Relaxed structures from a DFT study of an interstitial O2 molecule in amorphous In-Ga-Zn oxide (In:Ga:Zn = 3:1:2)

They can include metastable forms and reference structures, such as a clean host or a free molecule. Learned potentials proposed many of the starting structures, and made any amorphous part.

A periodic cell (Ga12In36O98Zn24, net moment 2 μB), relaxed in r2SCAN:
170
Lattice="12.8884 0 0 0 12.8884 0 0 0 12.8884" pbc="T T T"
In 10.533 2.073 0.003
In 1.34 5.576 0.014
Zn 3.502 1.175 0.126
In 0.627 12.355 0.144
In 9.18 5.146 0.173
O 9.816 10.337 0.166
O 9.096 0.352 0.337
O 10.562 6.928 0.372
O 12.711 9.834 0.415
O 4.388 2.888 0.494
In 6.508 3.049 0.486
O 8.617 2.866 0.753
O 4.825 10.466 1.09
O 1.961 1.048 1.218
O 0.498 7.193 1.181
O 7.991 7.599 1.429
Zn 11.224 10.782 1.381
Ga 5.709 12.252 1.411
O 0.268 4.513 1.461
In 6.446 9.137 1.465
In 0.31 2.412 1.554
O 5.091 7.396 1.622
In 1.418 9.077 1.623
O 7.392 11.391 1.626
Zn 6.555 6.049 1.661
Ga 8.449 1.399 1.924
O 12.367 12.404 1.876
O 6.59 1.159 1.97
In 11.765 6.048 2.027
O 2.143 11.035 2.012
O 11.14 2.228 2.198
O 9.797 5.182 2.224
O 6.102 4.23 2.254
Zn 4.244 3.662 2.376
O 3.007 5.077 2.667
O 4.622 12.454 2.937
Zn 2.885 1.052 2.96
O 2.834 8.542 3.131
In 3.975 10.408 3.129
O 9.165 0.351 3.247
O 10.505 10.921 3.193
Zn 11.101 0.432 3.298
In 9.065 7.011 3.262
O 11.068 7.593 3.294
O 1.166 2.494 3.442
O 6.043 9.727 3.402
In 8.439 11.099 3.469
In 0.766 11.746 3.484
O 8.338 2.934 3.558
In 3.815 6.718 3.596
O 0.237 9.698 3.604
O 7.121 6.368 3.712
O 4.172 2.273 3.782
In 10.306 3.711 3.758
In 1.3 4.611 3.769
O 12.121 4.918 3.948
In 5.791 0.9 3.98
O 8.735 9.04 4.231
In 6.921 4.258 4.277
O 2.239 0.033 4.465
In 11.106 9.396 4.451
O 1.77 6.57 4.695
In 6.701 8.318 4.735
O 12.4 0.094 4.769
Zn 8.501 1.382 4.864
O 7.359 12.259 4.856
O 5.057 4.724 5.032
O 9.764 5.692 5.048
Zn 11.584 6.419 5.046
In 1.528 8.758 4.976
O 3.502 10.279 5.191
O 10.237 2.131 5.257
O 4.754 7.441 5.316
In 0.973 1.785 5.388
O 6.659 2.015 5.519
Zn 3.782 3.376 5.543
O 1.913 3.882 5.695
O 12.14 8.038 5.843
O 1.111 10.592 6.24
O 6.171 9.699 6.323
In 2.97 11.996 6.255
O 7.276 7.293 6.44
O 10.949 10.454 6.441
Ga 6.644 11.451 6.369
Zn 4.219 8.969 6.479
O 7.498 4.662 6.619
Zn 8.859 6.216 6.63
O 5.23 12.625 6.596
O 12.528 2.813 6.742
In 5.666 5.878 6.738
In 2.11 5.993 6.683
In 12.56 12.044 6.74
O 2.287 8.152 6.899
O 1.429 0.511 6.992
Ga 5.586 1.544 6.985
O 3.848 2.032 6.984
Ga 10.827 2.164 6.967
Zn 11.034 8.579 7.354
O 3.847 5.301 7.526
Zn 9.782 11.528 7.497
O 11.057 0.421 7.672
O 8.348 0.796 7.709
O 7.911 11.171 7.694
O 0.525 5.523 7.942
O 9.674 3.117 8.033
O 9.416 7.69 8.049
In 7.099 8.638 8.002
In 1.094 9.451 8.04
Ga 0.411 3.707 8.142
Ga 7.893 3.661 8.084
O 6.405 2.523 8.355
O 4.702 9.071 8.446
O 3.09 11.834 8.424
In 2.708 1.191 8.624
O 12.865 11.202 8.741
O 6.192 6.666 8.808
O 8.121 0.681 8.896
O 12.325 8.481 8.88
O 2.013 3.233 9.056
Zn 3.249 4.769 9.301
Ga 3.812 10.415 9.335
Zn 12.695 6.533 9.433
Zn 4.472 7.347 9.395
O 12.184 3.15 9.541
O 10.068 11.499 9.479
O 10.906 5.815 9.626
Zn 8.148 11.118 9.712
In 11.512 0.334 9.815
O 0.898 0.782 9.839
O 8.096 4.398 9.756
O 2.821 6.604 9.811
Ga 9.754 7.196 9.83
O 7.633 9.287 9.825
O 2.145 9.678 9.87
O 4.429 1.15 9.985
In 10.236 3.846 10.025
Ga 5.619 2.566 10.061
In 11.542 10.196 10.135
Zn 1.324 11.737 10.188
O 4.918 4.254 10.427
In 6.728 5.786 10.698
O 10.093 1.609 10.76
O 4.817 10.748 10.828
In 0.74 2.551 10.908
Zn 2.124 7.997 10.929
O 10.586 8.552 10.962
Zn 5.489 12.635 10.994
Zn 6.153 9.302 11.055
O 8.556 6.811 11.197
O 7.514 12.147 11.241
O 0.501 6.863 11.288
O 12.271 11.824 11.289
Zn 8.327 1.061 11.412
O 6.735 2.123 11.443
O 5.36 7.53 11.409
O 2.28 11.984 11.879
O 1.883 3.727 12.044
Zn 3.805 4.153 12.048
O 10.614 4.04 12.094
In 12.115 8.025 12.449
O 7.332 9.678 12.533
Zn 3.561 10.718 12.537
O 12.591 1.586 12.56
In 9.018 8.392 12.588
O 7.068 5.097 12.729
O 2.834 8.729 12.683
O 4.949 0.02 12.796
O 3.354 5.862 12.771
Ga 4.197 7.44 12.874
Ga 8.349 11.442 12.865

A periodic cell (Ga12In36O98Zn24, net moment 2 μB), relaxed in HSE06:
170
Lattice="12.8884 0 0 0 12.8884 0 0 0 12.8884" pbc="T T T"
In 10.556 2.097 0.023
Ga 4.177 7.398 -0.001
Zn 3.533 1.211 0.144
O 3.336 5.819 0.082
In 0.599 12.404 0.125
In 9.208 5.203 0.152
O 9.795 10.303 0.156
O 9.14 0.26 0.307
O 10.558 6.95 0.352
O 12.694 9.836 0.409
O 4.431 2.901 0.495
In 6.557 3.056 0.518
O 8.636 2.756 0.802
O 0.492 7.208 1.146
O 4.813 10.448 1.099
O 1.978 1.086 1.231
O 0.278 4.528 1.399
O 7.982 7.601 1.421
Zn 11.203 10.792 1.362
Ga 5.682 12.217 1.403
In 6.416 9.105 1.453
In 0.338 2.445 1.581
In 1.399 9.097 1.601
O 7.386 11.399 1.613
Zn 6.552 6.055 1.655
O 5.061 7.386 1.662
Ga 8.434 1.2 1.819
O 12.363 12.403 1.861
O 6.583 1.122 1.962
In 11.79 6.066 2.002
O 2.138 11.034 2.032
O 11.178 2.234 2.194
O 9.828 5.207 2.189
O 6.106 4.239 2.264
Zn 4.262 3.644 2.378
O 3.058 5.036 2.824
O 4.607 12.443 2.93
Zn 2.938 0.968 2.956
O 2.769 8.572 3.137
In 3.959 10.4 3.133
In 9.07 7.016 3.247
O 10.458 10.937 3.17
O 9.13 0.39 3.293
Zn 11.085 0.459 3.304
O 11.062 7.616 3.252
O 6.007 9.673 3.384
O 1.145 2.535 3.488
In 3.78 6.792 3.533
In 8.407 11.074 3.463
In 0.749 11.75 3.47
O 8.362 3.088 3.643
O 0.2 9.728 3.6
In 10.327 3.748 3.726
O 7.128 6.391 3.705
O 4.208 2.221 3.771
In 1.308 4.624 3.824
O 12.133 4.947 3.908
In 5.832 0.843 3.981
O 8.72 9.034 4.216
In 6.914 4.325 4.276
In 11.077 9.416 4.415
O 2.211 0.028 4.466
O 1.713 6.599 4.69
In 6.689 8.304 4.736
O 12.393 0.087 4.768
Zn 8.533 1.537 4.845
O 7.237 12.152 4.781
O 9.77 5.756 5.031
Zn 11.582 6.455 4.997
In 1.444 8.756 4.976
O 10.31 2.175 5.245
O 5.125 4.611 5.195
O 3.507 10.298 5.188
O 4.741 7.398 5.271
In 0.944 1.753 5.381
O 6.693 1.923 5.534
Zn 3.781 3.271 5.475
O 1.973 3.937 5.736
O 12.124 8.076 5.802
O 1.099 10.604 6.237
O 6.164 9.666 6.342
In 2.958 11.986 6.255
O 7.25 7.28 6.439
Zn 4.192 8.936 6.423
O 10.944 10.472 6.409
Ga 6.6 11.427 6.354
In 2.127 5.999 6.646
Zn 8.864 6.225 6.635
O 5.205 12.611 6.62
O 12.569 2.832 6.747
O 7.546 4.678 6.699
In 12.552 12.049 6.739
In 5.702 5.841 6.772
O 2.242 8.165 6.878
O 1.446 0.513 6.983
Ga 5.616 1.521 7.005
O 3.892 2.046 7.021
Ga 10.86 2.196 6.969
Zn 11.024 8.594 7.326
Zn 9.757 11.494 7.472
O 8.366 0.84 7.629
O 11.092 0.452 7.676
O 3.854 5.633 7.692
O 7.881 11.252 7.671
O 0.599 5.538 7.975
O 9.419 7.699 8.042
In 7.032 8.59 8.014
In 1.078 9.469 8.025
O 9.707 3.13 8.054
Ga 0.448 3.724 8.146
Ga 7.916 3.663 8.143
O 6.444 2.492 8.387
O 4.642 9.017 8.41
O 3.075 11.81 8.426
In 2.731 1.182 8.617
O 12.856 11.207 8.732
O 8.311 0.765 8.813
O 6.211 6.663 8.842
O 12.312 8.502 8.848
O 2.041 3.212 9.026
Zn 4.36 7.222 9.168
Ga 3.796 10.376 9.317
Zn 3.218 4.743 9.362
Zn 12.669 6.552 9.415
O 10.059 11.487 9.445
O 12.219 3.21 9.557
O 10.892 5.829 9.624
Zn 8.129 11.108 9.677
In 11.495 0.323 9.805
O 0.907 0.793 9.834
O 8.112 4.389 9.811
Ga 9.749 7.214 9.819
O 7.579 9.294 9.794
O 2.127 9.655 9.845
O 4.448 1.136 9.983
In 10.259 3.86 10.033
Ga 5.642 2.546 10.092
O 2.919 6.518 10.11
In 11.531 10.204 10.111
Zn 1.317 11.746 10.177
O 4.939 4.231 10.45
In 6.719 5.799 10.729
O 10.128 1.604 10.794
O 4.797 10.706 10.808
In 0.746 2.545 10.902
Zn 2.116 8.026 10.947
O 10.585 8.57 10.943
Zn 5.476 12.596 10.99
Zn 6.123 9.234 11.053
O 8.559 6.829 11.191
O 7.51 12.14 11.216
O 0.469 6.905 11.272
O 12.247 11.833 11.27
Zn 8.345 1.043 11.424
O 6.752 2.11 11.48
O 5.442 7.472 11.548
O 1.902 3.786 11.936
O 2.228 11.946 11.891
O 10.586 4.041 12.099
Zn 3.828 4.201 12.08
In 12.095 8.05 12.441
O 7.309 9.668 12.533
Zn 3.553 10.714 12.533
O 12.617 1.617 12.579
In 9 8.389 12.582
O 2.839 8.714 12.703
O 7.125 5.078 12.752
In 1.317 5.596 12.824
Ga 8.32 11.386 12.831
O 4.906 12.86 12.79

A periodic cell (Ga12In36O98Zn24, charge -1, net moment 1 μB), relaxed in r2SCAN:
170
Lattice="12.8884 0 0 0 12.8884 0 0 0 12.8884" pbc="T T T"
In 10.502 2.055 0.023
In 1.327 5.624 0.021
Zn 3.483 1.238 0.12
In 9.173 5.161 0.092
O 3.365 5.82 0.064
In 0.527 12.347 0.077
O 9.795 10.383 0.166
O 9.053 0.351 0.346
O 10.587 7.007 0.404
O 4.34 2.939 0.534
In 6.477 3.038 0.524
O 12.773 9.9 0.454
O 8.588 2.857 0.717
O 4.809 10.463 1.117
O 1.948 1.043 1.216
O 0.457 7.219 1.24
O 7.992 7.62 1.429
Zn 11.23 10.78 1.363
Ga 5.672 12.258 1.434
O 0.339 4.556 1.533
Zn 6.536 6.081 1.512
O 5.104 7.456 1.489
In 6.445 9.17 1.48
In 0.329 2.434 1.55
O 7.359 11.366 1.625
In 1.462 9.04 1.68
O 12.366 12.413 1.865
O 6.538 1.124 1.96
Ga 8.4 1.403 1.952
O 9.744 5.197 2.115
In 11.704 6.072 2.064
O 2.192 10.975 2.096
O 11.149 2.247 2.166
O 6.091 4.278 2.24
Zn 4.216 3.71 2.418
Zn 2.928 1.005 2.933
O 3.132 5.196 2.933
O 4.598 12.447 2.969
O 10.501 10.841 3.128
O 9.199 0.31 3.226
O 2.913 8.423 3.211
In 3.988 10.384 3.174
Zn 11.112 0.465 3.255
In 8.922 6.977 3.259
O 1.203 2.563 3.435
O 8.262 2.761 3.446
O 5.991 9.675 3.446
In 8.471 11.112 3.442
In 4.339 6.77 3.506
O 10.97 7.482 3.531
In 0.75 11.729 3.475
O 6.703 6.588 3.586
O 0.229 9.664 3.581
In 10.203 3.693 3.671
In 1.279 4.676 3.736
O 4.184 2.265 3.786
O 11.995 4.89 3.934
In 5.783 0.866 4.044
In 6.995 4.303 4.189
O 8.711 9.022 4.212
O 2.228 0.032 4.437
In 11.031 9.454 4.541
O 8.915 5.262 4.612
O 12.422 0.186 4.698
O 1.197 6.592 4.8
O 7.337 12.228 4.793
Zn 8.51 1.321 4.887
In 6.74 8.409 4.88
In 1.585 8.792 4.938
Zn 12.079 6.57 5
O 5.162 4.681 5.082
O 10.185 2.199 5.263
O 3.56 10.239 5.252
In 0.967 1.814 5.351
Zn 3.836 3.33 5.52
O 4.791 7.455 5.475
O 6.713 1.957 5.576
O 1.992 3.958 5.68
O 12.133 8.345 5.96
O 1.107 10.661 6.168
O 10.759 10.878 6.199
In 2.946 11.994 6.225
O 7.418 7.149 6.424
Ga 6.663 11.559 6.399
O 5.139 12.649 6.385
Zn 8.71 5.744 6.484
O 6.494 9.752 6.532
In 2.087 5.981 6.629
Zn 4.183 8.943 6.57
O 12.552 2.879 6.723
In 12.49 12.088 6.662
In 5.667 5.829 6.791
O 11.355 6.02 6.82
O 7.311 4.454 6.914
O 10.458 5.035 6.922
O 2.222 8.139 6.867
O 1.443 0.561 6.959
Ga 5.659 1.476 7.037
Ga 10.822 2.266 6.955
O 3.973 2.142 7.116
Zn 11.009 8.038 7.446
Zn 9.661 11.871 7.376
O 11.096 0.534 7.654
O 3.816 5.537 7.653
O 7.796 12.164 7.713
In 0.94 9.428 7.922
In 7.278 8.431 8.084
O 9.604 2.883 8.182
Ga 0.436 3.676 8.173
O 0.771 5.476 8.18
Ga 7.853 3.433 8.296
O 9.364 7.859 8.347
O 3.135 11.862 8.382
O 4.592 9.049 8.453
In 2.708 1.156 8.622
O 6.525 2.136 8.565
O 12.772 11.165 8.639
O 6.219 6.672 8.837
O 12.307 8.398 8.929
O 2.024 3.169 9.09
Zn 3.13 4.79 9.328
Zn 4.43 7.313 9.342
Ga 3.733 10.413 9.328
O 9.979 11.586 9.377
O 12.186 3.117 9.549
Zn 12.733 6.484 9.53
Zn 8.014 11.404 9.544
O 7.451 9.6 9.693
In 11.445 0.36 9.775
O 0.86 0.734 9.825
O 10.939 5.791 9.766
O 2.032 9.696 9.776
O 8.095 4.316 9.899
Ga 9.807 7.169 9.991
In 11.38 10.196 9.973
O 4.282 1.136 10.136
Ga 5.53 2.49 10.129
In 10.25 3.802 10.062
O 2.91 6.561 10.113
Zn 1.2 11.67 10.167
O 4.896 4.223 10.411
In 6.696 5.756 10.711
O 10.052 1.605 10.8
O 4.713 10.732 10.844
In 0.756 2.498 10.911
Zn 2.06 8.089 10.896
O 10.588 8.594 11.028
Zn 6.122 9.34 11.029
Zn 5.423 12.6 11.034
O 12.18 11.784 11.206
O 7.438 12.201 11.245
O 8.538 6.807 11.285
Zn 8.271 1.097 11.409
O 0.493 6.912 11.355
O 5.389 7.529 11.389
O 6.639 2.088 11.524
O 2.173 11.905 11.863
O 1.839 3.77 12.021
Zn 3.775 4.188 12.037
O 10.655 4.032 12.125
In 12.133 8.122 12.491
O 7.317 9.684 12.512
O 12.579 1.574 12.564
In 9.028 8.44 12.639
Zn 3.523 10.757 12.586
O 7.038 5.08 12.716
O 2.795 8.726 12.68
Ga 4.153 7.433 12.776
Ga 8.309 11.464 12.843
O 4.828 12.852 12.828

A periodic cell (Ga12In36O98Zn24, charge -1, net moment 1 μB), relaxed in HSE06:
170
Lattice="12.8884 0 0 0 12.8884 0 0 0 12.8884" pbc="T T T"
In 10.503 2.062 0.039
In 9.193 5.191 0.079
O 3.343 5.815 0.098
In 0.512 12.398 0.06
Zn 3.495 1.257 0.163
O 9.773 10.374 0.17
O 9.06 0.335 0.39
O 10.573 7.005 0.386
O 4.363 2.953 0.538
In 6.497 3.053 0.506
O 12.744 9.861 0.455
O 8.59 2.832 0.735
O 4.797 10.478 1.114
O 1.948 1.075 1.249
O 0.451 7.208 1.222
Zn 11.223 10.776 1.348
O 7.99 7.637 1.412
Ga 5.659 12.248 1.438
O 0.351 4.551 1.516
Zn 6.539 6.102 1.472
O 5.09 7.448 1.465
In 6.42 9.168 1.462
In 0.325 2.445 1.589
O 7.342 11.345 1.639
In 1.433 9.043 1.669
O 12.367 12.409 1.847
O 6.548 1.111 1.982
Ga 8.399 1.406 1.98
In 11.717 6.073 2.049
O 9.764 5.206 2.095
O 2.176 10.966 2.09
O 11.145 2.235 2.178
O 6.104 4.296 2.196
Zn 4.245 3.72 2.439
Zn 2.952 0.981 2.96
O 3.171 5.204 2.995
O 4.586 12.446 2.97
O 10.484 10.886 3.122
In 8.94 7.006 3.225
O 2.851 8.444 3.202
In 3.957 10.393 3.169
O 9.151 0.346 3.323
Zn 11.087 0.437 3.262
O 5.865 9.515 3.415
In 8.464 11.131 3.446
O 1.181 2.592 3.476
O 8.264 2.818 3.455
In 4.3 6.863 3.45
O 10.971 7.513 3.48
In 0.749 11.744 3.453
O 6.738 6.581 3.554
O 0.218 9.699 3.589
In 10.22 3.726 3.66
O 4.214 2.246 3.786
In 1.307 4.69 3.766
O 12.014 4.914 3.903
In 5.816 0.846 4.026
In 7.02 4.405 4.105
O 8.686 9.038 4.176
O 2.213 0.016 4.448
In 11.029 9.482 4.509
O 8.949 5.301 4.588
O 12.421 0.175 4.7
O 7.16 12.07 4.723
O 1.202 6.601 4.808
Zn 8.53 1.463 4.925
In 6.744 8.38 4.868
In 1.55 8.808 4.947
Zn 12.085 6.601 4.958
O 5.255 4.595 5.13
O 3.528 10.243 5.243
O 10.224 2.277 5.281
In 0.955 1.79 5.353
O 4.782 7.41 5.438
Zn 3.868 3.298 5.523
O 6.739 1.8 5.626
O 2.042 3.994 5.695
O 12.099 8.361 5.911
O 1.099 10.658 6.2
O 10.768 10.883 6.184
In 2.931 11.978 6.248
O 7.413 7.128 6.413
Ga 6.627 11.499 6.397
Zn 8.707 5.711 6.467
Zn 4.188 8.922 6.529
O 6.464 9.688 6.528
O 5.105 12.566 6.536
In 2.108 5.996 6.626
O 12.588 2.871 6.74
In 12.488 12.078 6.665
In 5.692 5.795 6.782
O 11.353 6.042 6.812
O 10.504 5.061 6.918
O 2.197 8.148 6.855
O 1.454 0.561 6.955
Ga 10.853 2.279 6.976
O 7.341 4.442 6.965
Ga 5.671 1.398 7.088
O 4.005 2.116 7.126
Zn 11.011 8.094 7.426
Zn 9.673 11.857 7.379
O 11.109 0.537 7.658
O 3.84 5.634 7.686
O 7.802 12.1 7.676
In 0.959 9.441 7.946
In 7.284 8.406 8.072
O 9.633 2.889 8.203
Ga 0.467 3.69 8.176
O 0.807 5.486 8.181
Ga 7.873 3.414 8.331
O 9.37 7.897 8.34
O 4.535 9.043 8.431
O 3.041 11.844 8.427
In 2.714 1.162 8.617
O 6.551 2.116 8.586
O 12.766 11.169 8.649
O 6.233 6.67 8.835
O 12.307 8.414 8.908
O 2.043 3.162 9.076
Zn 4.399 7.275 9.245
Zn 3.14 4.786 9.334
Ga 3.714 10.399 9.334
O 9.988 11.575 9.377
Zn 12.721 6.487 9.51
Zn 8.018 11.385 9.537
O 12.208 3.182 9.559
O 7.407 9.599 9.66
In 11.435 0.345 9.778
O 0.839 0.762 9.829
O 10.926 5.811 9.765
O 2.018 9.68 9.793
O 8.114 4.316 9.92
Ga 9.812 7.201 9.977
In 11.398 10.207 9.983
O 4.307 1.119 10.105
Ga 5.543 2.479 10.138
In 10.265 3.818 10.069
Zn 1.221 11.7 10.149
O 2.948 6.542 10.17
O 4.904 4.205 10.418
In 6.711 5.77 10.702
O 10.076 1.593 10.824
O 4.697 10.719 10.842
In 0.741 2.513 10.911
Zn 2.059 8.071 10.897
O 10.602 8.612 11.023
Zn 6.112 9.316 11.019
Zn 5.413 12.58 11.046
O 12.174 11.796 11.211
O 7.453 12.195 11.248
O 8.541 6.842 11.262
O 0.482 6.907 11.348
Zn 8.284 1.085 11.439
O 5.412 7.506 11.41
O 6.656 2.092 11.531
O 2.15 11.912 11.879
O 1.843 3.794 11.967
Zn 3.78 4.201 12.048
O 10.635 4.025 12.126
In 12.123 8.1 12.482
O 7.302 9.685 12.511
O 12.587 1.607 12.588
In 9.015 8.45 12.626
Zn 3.497 10.738 12.582
O 7.082 5.086 12.698
Ga 4.141 7.412 12.748
O 2.791 8.714 12.681
O 4.841 12.878 12.837
In 1.316 5.615 12.887
Ga 8.295 11.457 12.855

A periodic cell (Ga12In36O98Zn24, charge -2), relaxed in r2SCAN:
170
Lattice="12.8884 0 0 0 12.8884 0 0 0 12.8884" pbc="T T T"
In 1.332 5.634 0.013
In 0.493 12.339 0.041
Zn 3.484 1.246 0.093
In 9.184 5.187 0.061
O 3.373 5.806 0.104
O 9.783 10.394 0.227
O 9.038 0.347 0.337
O 10.607 7.035 0.422
O 4.34 2.945 0.517
In 6.482 3.046 0.52
O 12.794 9.914 0.455
O 8.588 2.852 0.719
O 4.8 10.451 1.132
O 1.954 1.052 1.199
O 0.467 7.224 1.252
O 7.991 7.616 1.441
Zn 11.253 10.756 1.394
Ga 5.657 12.244 1.435
In 0.324 2.426 1.547
O 0.345 4.55 1.508
Zn 6.535 6.08 1.513
O 5.095 7.452 1.503
In 6.44 9.162 1.483
O 7.347 11.361 1.636
In 1.482 9.04 1.686
O 6.528 1.114 1.936
Ga 8.394 1.387 1.937
O 12.385 12.406 1.859
O 11.141 2.227 2.139
O 9.749 5.195 2.082
In 11.713 6.077 2.078
O 2.215 10.962 2.129
O 6.087 4.277 2.241
Zn 4.205 3.728 2.398
Zn 2.934 1.002 2.916
O 3.133 5.208 2.958
O 4.599 12.444 2.976
O 10.512 10.839 3.148
O 9.199 0.304 3.22
Zn 11.113 0.437 3.23
In 3.998 10.369 3.214
In 8.923 6.949 3.267
O 2.888 8.411 3.276
O 1.213 2.568 3.425
O 8.235 2.732 3.436
In 8.479 11.108 3.443
In 4.357 6.776 3.528
O 5.995 9.629 3.459
O 0.19 9.662 3.535
In 0.763 11.719 3.488
In 10.182 3.668 3.633
O 6.704 6.578 3.593
O 10.967 7.445 3.583
In 1.269 4.674 3.73
O 4.192 2.272 3.762
O 11.983 4.827 3.884
In 5.796 0.875 4.021
In 6.989 4.291 4.2
O 8.729 9.018 4.201
O 2.234 0.053 4.432
O 8.914 5.221 4.579
In 11.008 9.438 4.575
O 12.43 0.201 4.67
O 1.11 6.54 4.824
O 7.328 12.224 4.784
Zn 8.514 1.315 4.892
In 6.784 8.387 4.909
In 1.432 8.714 4.928
O 5.153 4.693 5.088
Zn 11.954 6.437 5.079
In 0.965 1.815 5.34
O 10.171 2.221 5.267
O 3.659 10.304 5.285
Zn 3.847 3.316 5.499
O 4.842 7.457 5.498
O 6.701 1.947 5.571
O 2.012 3.964 5.679
O 12.186 8.395 5.988
O 1.113 10.68 6.109
O 10.731 10.949 6.152
In 2.951 12.011 6.226
O 7.533 7.096 6.429
Ga 6.671 11.553 6.401
O 5.148 12.636 6.428
Zn 8.826 5.606 6.491
Zn 4.14 8.934 6.543
O 6.597 9.742 6.542
In 2.099 5.971 6.615
In 12.478 12.113 6.635
O 12.565 2.901 6.701
In 5.719 5.831 6.794
O 2.209 8.136 6.827
O 7.296 4.403 6.885
O 11.328 6.02 6.857
O 1.44 0.567 6.951
Ga 5.659 1.464 7.041
Ga 10.8 2.385 6.962
O 3.969 2.135 7.101
O 10.438 4.889 7.221
Zn 9.659 11.952 7.349
Zn 11.066 7.874 7.466
O 11.114 0.59 7.625
O 3.841 5.635 7.687
O 7.791 12.214 7.703
In 0.91 9.432 7.869
In 7.364 8.412 8.073
O 9.523 2.74 8.24
Ga 0.434 3.698 8.153
Ga 7.824 3.422 8.3
O 0.885 5.473 8.252
O 9.437 8.009 8.441
O 4.556 9.058 8.418
O 3.111 11.876 8.395
In 2.7 1.161 8.62
O 6.49 2.135 8.579
O 12.762 11.167 8.592
O 6.244 6.697 8.831
O 12.336 8.397 8.952
O 2.022 3.161 9.076
Zn 4.41 7.296 9.235
Zn 3.072 4.822 9.327
Ga 3.719 10.413 9.317
O 9.97 11.603 9.345
O 12.178 3.144 9.524
Zn 12.751 6.487 9.524
Zn 8.006 11.415 9.518
In 11.427 0.373 9.742
O 7.394 9.633 9.663
O 2.014 9.698 9.743
O 0.846 0.738 9.817
O 8.088 4.358 9.874
O 10.977 5.851 9.904
In 11.361 10.19 9.908
In 10.245 3.861 9.986
Ga 9.831 7.22 10.04
Ga 5.507 2.495 10.142
Zn 1.188 11.666 10.139
O 4.256 1.141 10.168
O 2.974 6.572 10.186
O 4.892 4.233 10.402
In 6.688 5.783 10.715
O 10.055 1.598 10.8
O 4.697 10.723 10.839
In 0.739 2.509 10.893
Zn 2.072 8.113 10.88
Zn 6.116 9.33 11.025
Zn 5.419 12.59 11.031
O 10.601 8.648 11.072
O 12.168 11.775 11.164
O 7.431 12.201 11.236
O 8.544 6.831 11.312
Zn 8.271 1.095 11.386
O 0.522 6.932 11.361
O 5.427 7.524 11.428
O 6.637 2.089 11.521
O 2.153 11.884 11.853
O 1.838 3.8 11.968
Zn 3.776 4.204 12.021
O 10.627 4.03 12.077
In 12.154 8.137 12.488
O 7.317 9.69 12.513
O 12.578 1.58 12.551
Zn 3.522 10.764 12.591
O 7.041 5.083 12.714
In 9.04 8.459 12.677
O 2.803 8.722 12.685
Ga 4.156 7.419 12.772
Ga 8.299 11.467 12.849
O 4.805 12.826 12.826
In 10.493 2.069 12.884
